Relaxed structures: Ti6CO2

In Ti6CO2, every Ti atom was replaced by V, Zr or Hf. Each began in the structure of Ti6CO2, and the atoms and the lattice relaxed within its symmetry.

V6CO2 (P-31m), held on the lattice of Ti6CO2, relaxed in r2SCAN:
{"group": "P-31m", "cell": {"a": 5.183, "c": 4.785}, "sites": [["C", "1a", 0, 0, 0], ["O", "2d", "1/3", "2/3", 0.5], ["V", "6k", 0, 0.3144, 0.257]]}

V6CO2 (P-31m), held on the lattice of Ti6CO2, relaxed in PBEsol:
{"group": "P-31m", "cell": {"a": 5.143, "c": 4.752}, "sites": [["C", "1a", 0, 0, 0], ["O", "2d", "1/3", "2/3", 0.5], ["V", "6k", 0, 0.3183, 0.2552]]}
